Relaxed crystal structures

K2PtAs2S6 (P-3), relaxed in r2SCAN:
{"group": "P-3", "cell": {"a": 6.529, "c": 7.164}, "sites": [["K", "2d", "1/3", "2/3", 0.4098], ["Pt", "1a", 0, 0, 0], ["As", "2d", "1/3", "2/3", 0.9547], ["S", "6g", 0.11, 0.3283, 0.7925]]}

KHgAu5S4 (P2/m), relaxed in r2SCAN:
{"group": "P2/m", "cell": {"a": 11.854, "b": 5.999, "c": 4.757, "beta": 94.53}, "sites": [["K", "1c", 0, 0, 0.5], ["Hg", "1d", 0.5, 0, 0], ["Au", "1b", 0, 0.5, 0], ["Au", "4o", 0.2461, 0.2504, 0.0009], ["S", "2m", 0.3484, 0, 0.2953], ["S", "2n", 0.1456, 0.5, 0.703]]}

KCuAu2S2 (P21/m), relaxed in r2SCAN:
{"group": "P2_1/m", "cell": {"a": 10.153, "b": 5.664, "c": 5.347, "beta": 91.52}, "sites": [["K", "2e", 0.243, 0.75, 0.489], ["Cu", "2a", 0, 0, 0], ["Au", "2b", 0.5, 0, 0], ["Au", "2e", 0.2298, 0.25, -0.0237], ["S", "2e", 0.0664, 0.25, 0.2818], ["S", "2e", 0.4026, 0.25, 0.6964]]}

KAu3S2 (P63/mmc), relaxed in r2SCAN:
{"group": "P6_3/mmc", "cell": {"a": 5.931, "c": 13.052}, "sites": [["K", "2b", 0, 0, 0.25], ["Au", "6g", 0.5, 0, 0], ["S", "4f", "1/3", "2/3", 0.1227]]}

KCuAu2S2 (P21/m), relaxed in PBEsol:
{"group": "P2_1/m", "cell": {"a": 9.941, "b": 5.616, "c": 5.298, "beta": 91.3}, "sites": [["K", "2e", 0.2437, 0.75, 0.4878], ["Cu", "2a", 0, 0, 0], ["Au", "2b", 0.5, 0, 0], ["Au", "2e", 0.2328, 0.25, -0.0236], ["S", "2e", 0.0671, 0.25, 0.2848], ["S", "2e", 0.4064, 0.25, 0.6886]]}
